Relaxed point defects in Ba3Te4In2 (P-3m1)

Each is one defect in a periodic cell, named by the atoms that it adds and removes. Nearby atoms may have rearranged, and its site needn't be the most stable one. Unless it was free, the lattice is the bulk crystal's, which may come from another functional.

One Te vacancy (Ba18In12Te23, charge +2), loosely relaxed in r2SCAN+rVV10:
53
Lattice="-4.8517 8.4033 0 12.1291 4.2017 0 -2.4258 -4.2017 -17.2994" pbc="T T T"
Te -2.434 -1.432 -15.178
Te 2.454 -1.379 -15.246
Te -4.889 2.818 -15.169
Te -0.002 2.803 -15.245
Te 4.827 2.785 -15.247
Te 2.452 7.016 -15.194
Ba -2.416 1.411 -13.193
Ba 2.389 1.401 -13.157
Ba 7.197 1.419 -13.209
Ba 4.83 5.517 -13.211
Ba 0.008 5.591 -13.171
Ba -4.756 5.661 -13.218
Te -0.036 0.007 -11.063
Te 4.821 -0.003 -11.065
Te -2.435 4.193 -11.071
Te 2.407 4.199 -11.061
Te 7.283 4.213 -11.078
In -0.001 2.81 -9.534
In -2.446 7.001 -9.483
In 4.846 2.797 -9.443
In 9.634 3.178 -9.364
In 2.052 6.826 -9.333
In 7.631 6.787 -9.342
In 2.456 1.417 -7.851
In -4.947 5.585 -7.921
In 4.849 5.689 -7.892
In 7.342 1.354 -7.85
In -0.125 5.541 -7.708
In -2.248 1.459 -7.592
Te 0.015 -0.004 -6.259
Te 2.415 4.208 -6.288
Te 7.364 4.241 -6.303
Te 0.005 8.358 -6.287
Te -2.41 4.174 -6.242
Te 4.885 8.409 -6.241
Ba 4.865 2.806 -4.212
Ba 2.426 6.999 -4.163
Ba 0.035 2.804 -4.116
Ba 9.705 2.799 -4.133
Ba -2.418 7.018 -4.108
Ba 7.257 6.995 -4.11
Te 2.452 1.412 -2.1
Te 0.003 5.605 -2.085
Te 4.845 5.58 -2.1
Te 9.723 5.619 -2.088
Te 2.405 9.802 -2.119
Te 7.288 9.805 -2.083
Ba 7.297 4.184 -0.062
Ba 0.014 0.005 -0.02
Ba -2.414 4.216 -0.017
Ba 2.423 4.203 -0.02
Ba -0.003 8.403 -0.02
Ba 4.821 8.41 -0.05

One Te vacancy (Ba18In12Te23), relaxed in r2SCAN+rVV10:
53
Lattice="-4.8517 8.4033 0 12.1291 4.2017 0 -2.4258 -4.2017 -17.2994" pbc="T T T"
Ba -4.812 -0.022 -17.297
Ba 0.022 -0.031 -17.294
Ba 4.889 -0.027 -17.292
Ba -7.243 4.176 -17.286
Ba 2.45 4.201 -17.283
Te -2.41 -1.455 -15.153
Te 2.443 -1.441 -15.188
Te -4.831 2.778 -15.196
Te 0.022 2.772 -15.216
Te 4.885 2.774 -15.179
Te 2.454 7.016 -15.145
Ba -2.399 1.376 -13.097
Ba 2.429 1.378 -13.089
Ba 7.26 1.422 -13.075
Ba 0.016 5.542 -13.077
Ba -4.815 5.564 -13.103
Ba 4.865 5.566 -13.119
Te 0.025 -0.051 -11.027
Te 4.866 -0.037 -11.044
Te -2.472 4.151 -11.013
Te 2.455 4.171 -11.049
Te 7.268 4.236 -11.025
In 6.578 7.265 -10.152
In 4.833 2.823 -9.453
In -2.417 6.95 -9.451
In 2.325 6.818 -9.418
In -0.258 2.513 -9.151
In 9.979 3.499 -8.791
In -3.376 2.036 -8.359
In -4.899 5.448 -7.965
In 7.442 1.431 -7.945
In 2.507 1.37 -7.834
In -0.001 5.61 -7.817
In 5.032 5.655 -7.846
Te 0.087 -0.061 -6.313
Te -2.396 4.185 -6.302
Te 2.5 4.225 -6.283
Te 0.096 8.391 -6.258
Te 7.307 4.21 -6.245
Te 4.932 8.351 -6.212
Ba 0.038 2.752 -4.245
Ba 4.881 2.792 -4.175
Ba 9.77 2.802 -4.195
Ba -2.387 6.986 -4.2
Ba 2.467 6.979 -4.152
Ba 7.336 6.986 -4.128
Te 2.446 1.382 -2.092
Te 0.027 5.547 -2.097
Te 9.761 5.581 -2.072
Te 2.469 9.8 -2.082
Te 7.319 9.792 -2.064
Te 4.895 5.587 -2.048
Ba 0.026 8.368 -0.015

One Te vacancy (Ba18In12Te23, charge +1, atomic moments summing to 0.4 μB), loosely relaxed in r2SCAN+rVV10:
53
Lattice="-4.8517 8.4033 0 12.1291 4.2017 0 -2.4258 -4.2017 -17.2994" pbc="T T T"
Ba 0.017 -0.035 -17.295
Ba -7.237 4.178 -17.287
Te -2.409 -1.459 -15.159
Te 2.451 -1.433 -15.217
Te -4.839 2.781 -15.194
Te 0.018 2.77 -15.229
Te 4.868 2.786 -15.201
Te 2.473 7.006 -15.156
Ba -2.408 1.373 -13.133
Ba 2.427 1.372 -13.135
Ba 7.24 1.418 -13.123
Ba -4.784 5.577 -13.145
Ba 0.024 5.562 -13.138
Ba 4.882 5.555 -13.116
Te -2.416 4.178 -11.053
Te 0.027 -0.027 -11.047
Te 4.844 -0.039 -11.049
Te 2.418 4.159 -11.04
Te 7.293 4.196 -11.023
In 6.809 7.222 -10.18
In -2.435 6.986 -9.485
In -0.046 2.694 -9.365
In 4.848 2.812 -9.439
In 2.147 6.797 -9.321
In 9.987 3.469 -8.876
In -3.282 1.974 -8.194
In 7.445 1.413 -7.913
In -4.853 5.52 -7.888
In 4.919 5.652 -7.863
In 2.499 1.336 -7.811
In -0.111 5.57 -7.726
Te 0.089 -0.081 -6.302
Te -2.429 4.183 -6.256
Te 2.465 4.214 -6.275
Te 7.295 4.227 -6.261
Te 0.079 8.376 -6.263
Te 4.931 8.357 -6.214
Ba 0.043 2.735 -4.198
Ba 4.876 2.797 -4.165
Ba 9.755 2.799 -4.176
Ba -2.395 7 -4.138
Ba 2.465 6.979 -4.136
Ba 7.292 6.974 -4.078
Te 2.454 1.389 -2.083
Te 0.027 5.547 -2.091
Te 9.756 5.583 -2.065
Te 2.453 9.798 -2.086
Te 7.308 9.794 -2.055
Te 4.875 5.577 -2.038
Ba -2.386 4.186 0
Ba 7.314 4.169 -0.005
Ba 0.021 8.37 -0.019
Ba 4.86 8.404 -0.002
